Relaxed crystal structures

Ca2Rh3Si (P63/mmc), relaxed in r2SCAN:
{"group": "P6_3/mmc", "cell": {"a": 5.533, "c": 7.738}, "sites": [["Ca", "4f", "1/3", "2/3", 0.5654], ["Rh", "6h", 0.1664, 0.3328, 0.25], ["Si", "2a", 0, 0, 0]]}

CaLuRh3Si (R-3m), relaxed in r2SCAN:
{"group": "R-3m", "cell": {"a": 5.518, "c": 22.931}, "sites": [["Ca", "6c", 0, 0, 0.0631], ["Lu", "6c", 0, 0, 0.4347], ["Rh", "9e", 0.5, 0, 0], ["Rh", "9d", 0.5, 0, 0.5], ["Si", "6c", 0, 0, 0.2496]]}

CaMgRh3Si (R-3m), relaxed in r2SCAN:
{"group": "R-3m", "cell": {"a": 5.446, "c": 22.628}, "sites": [["Ca", "6c", 0, 0, 0.0639], ["Mg", "6c", 0, 0, 0.4373], ["Rh", "9e", 0.5, 0, 0], ["Rh", "9d", 0.5, 0, 0.5], ["Si", "6c", 0, 0, 0.2505]]}

CaScRh3Si (R-3m), relaxed in r2SCAN:
{"group": "R-3m", "cell": {"a": 5.475, "c": 22.658}, "sites": [["Ca", "6c", 0, 0, 0.0634], ["Sc", "6c", 0, 0, 0.435], ["Rh", "9e", 0.5, 0, 0], ["Rh", "9d", 0.5, 0, 0.5], ["Si", "6c", 0, 0, 0.2496]]}

CaLuIr3Si (R-3m), relaxed in r2SCAN:
{"group": "R-3m", "cell": {"a": 5.494, "c": 23.32}, "sites": [["Ca", "6c", 0, 0, 0.0616], ["Lu", "6c", 0, 0, 0.4363], ["Ir", "9e", 0.5, 0, 0], ["Ir", "9d", 0.5, 0, 0.5], ["Si", "6c", 0, 0, 0.2497]]}

CaRh3SiB (P-6m2), relaxed in r2SCAN:
{"group": "P-6m2", "cell": {"a": 5.584, "c": 3.268}, "sites": [["Ca", "1a", 0, 0, 0], ["B", "1c", "1/3", "2/3", 0], ["Si", "1e", "2/3", "1/3", 0], ["Rh", "3k", 0.4922, 0.5078, 0.5]]}

CaLuRh3Si (R3m), no spin, relaxed in r2SCAN:
{"group": "R3m", "cell": {"a": 5.522, "c": 11.462}, "sites": [["Ca", "3a", 0, 0, 0.374], ["Lu", "3a", 0, 0, 0.6327], ["Rh", "9b", 0.5002, 0.4998, 0.4999], ["Si", "3a", 0, 0, -0.0003]]}
